Relaxed structures from a DFT study of a free-standing (0001) film of 3 cation layers cut from wurtzite (P63mc) AlN; 2×2 cell, with 3 × (OH⁻ added on the positive face and H⁺ added on the negative face) per 33 Å² cell

They can include metastable forms, forms that only their symmetry keeps from distorting, and reference structures, such as a clean host or a free molecule. Many lattices were held, and may come from another functional. Learned potentials proposed many of the starting structures, and made any amorphous part.

A film (12 Al, 6 H, 12 N and 3 O atoms), relaxed in r2SCAN+rVV10:
33
Lattice="6.2034 0 0 3.1017 5.3723 0 0 0 22.8" pbc="T T F"
H 1.578 0.832 6.988
H 4.637 0.947 6.981
H 3.201 3.544 6.981
N 1.548 0.876 8.009
N 4.652 0.897 8.002
N 3.115 3.568 8
N 6.183 3.583 8.057
Al 7.71 4.432 8.525
Al 3.087 1.78 8.62
Al 6.218 1.848 8.571
Al 4.696 4.444 8.632
N 7.813 4.462 10.395
N 3.093 1.767 10.473
N 6.25 1.769 10.453
N 4.642 4.474 10.55
Al 4.687 0.866 10.983
Al 6.255 3.586 10.962
Al 3.091 3.554 11.131
Al 1.551 0.883 11.236
N 4.716 0.857 12.776
O 6.396 3.574 12.772
O 2.92 3.455 12.919
N 1.49 0.97 13.162
Al 6.06 1.919 13.461
Al 7.762 4.609 13.689
Al 3.295 1.604 13.761
Al 4.731 4.625 14.199
N 4.78 2.688 14.708
O 6.348 5.287 14.747
N 2.976 4.84 15.131
H 5.831 0.303 15.661
H 4.879 2.614 15.719
H 2.907 4.092 15.819

A film (12 Al, 6 H, 12 N and 3 O atoms), relaxed in r2SCAN+rVV10:
33
Lattice="6.2034 0 0 3.1017 5.3723 0 0 0 22.9" pbc="T T F"
H 1.562 0.845 7.019
H 4.63 0.963 7.007
H 3.194 3.551 7.007
N 1.536 0.888 8.04
N 4.643 0.909 8.029
N 3.105 3.577 8.025
N 6.172 3.595 8.084
Al 7.7 4.443 8.548
Al 3.077 1.789 8.648
Al 6.206 1.861 8.602
Al 4.684 4.455 8.66
N 7.806 4.473 10.416
N 3.084 1.774 10.501
N 6.237 1.785 10.486
N 4.629 4.483 10.577
Al 4.677 0.873 11.013
Al 6.247 3.606 10.988
Al 3.079 3.562 11.156
Al 1.538 0.892 11.265
N 4.708 0.845 12.807
O 6.396 3.614 12.799
O 2.895 3.447 12.945
N 1.477 0.972 13.181
Al 6.036 1.95 13.455
Al 7.785 4.61 13.735
Al 3.301 1.647 13.779
Al 4.726 4.586 14.226
O 4.777 2.721 14.581
N 6.348 5.322 14.898
N 3.019 4.788 15.173
H 5.94 0.256 15.72
H 2.974 4.033 15.857
H 6.542 5.296 15.893

A film (12 Al, 6 H, 12 N and 3 O atoms), relaxed in r2SCAN+rVV10:
33
Lattice="6.2034 0 0 3.1017 5.3723 0 0 0 22.8" pbc="T T F"
H 4.631 0.818 6.992
H 1.57 0.872 6.982
H 6.227 3.655 6.981
N 1.551 0.895 8.005
N 4.637 0.885 8.013
N 3.077 3.596 8.009
N 6.194 3.607 8.002
Al 6.193 1.808 8.548
Al 3.1 1.879 8.565
Al 4.571 4.436 8.582
Al 7.804 4.436 8.624
N 6.198 1.816 10.392
N 3.123 1.797 10.452
N 4.638 4.468 10.472
N 7.735 4.469 10.547
Al 1.55 0.905 10.979
Al 4.674 0.91 11.017
Al 6.164 3.579 11.126
Al 3.101 3.573 11.2
N 1.541 0.968 12.773
O 4.738 1.055 12.805
O 6 3.472 12.916
N 3.128 3.489 13.146
Al 3.126 1.606 13.469
Al 6.325 1.729 13.701
Al 4.581 4.729 13.752
Al 7.92 4.473 14.193
N 3.156 0.102 14.707
O 6.206 0.158 14.751
N 7.232 2.843 15.133
H 3.13 0.213 15.719
H 1.629 2.218 15.671
H 6.549 3.164 15.819

A film (12 Al, 6 H, 12 N and 3 O atoms), relaxed in r2SCAN+rVV10:
33
Lattice="6.2034 0 0 3.1017 5.3723 0 0 0 22.9" pbc="T T F"
H 4.623 0.825 7.017
H 1.569 0.879 7.007
H 6.218 3.667 7.006
N 1.546 0.902 8.03
N 4.632 0.892 8.038
N 3.071 3.601 8.039
N 6.187 3.616 8.026
Al 6.188 1.816 8.569
Al 3.095 1.884 8.593
Al 4.564 4.445 8.61
Al 7.797 4.442 8.65
N 6.193 1.827 10.412
N 3.12 1.8 10.482
N 4.629 4.48 10.499
N 7.727 4.476 10.572
Al 1.54 0.917 11.006
Al 4.677 0.916 11.041
Al 6.154 3.588 11.148
Al 3.092 3.58 11.227
N 1.513 0.991 12.8
O 4.761 1.059 12.829
O 5.97 3.48 12.939
N 3.112 3.5 13.161
Al 3.128 1.591 13.459
Al 6.325 1.771 13.746
Al 4.608 4.736 13.766
Al 7.87 4.511 14.214
O 3.169 0.106 14.575
N 6.222 0.163 14.897
N 7.194 2.932 15.172
H 1.628 2.363 15.728
H 6.517 3.28 15.849
H 6.307 0.328 15.894
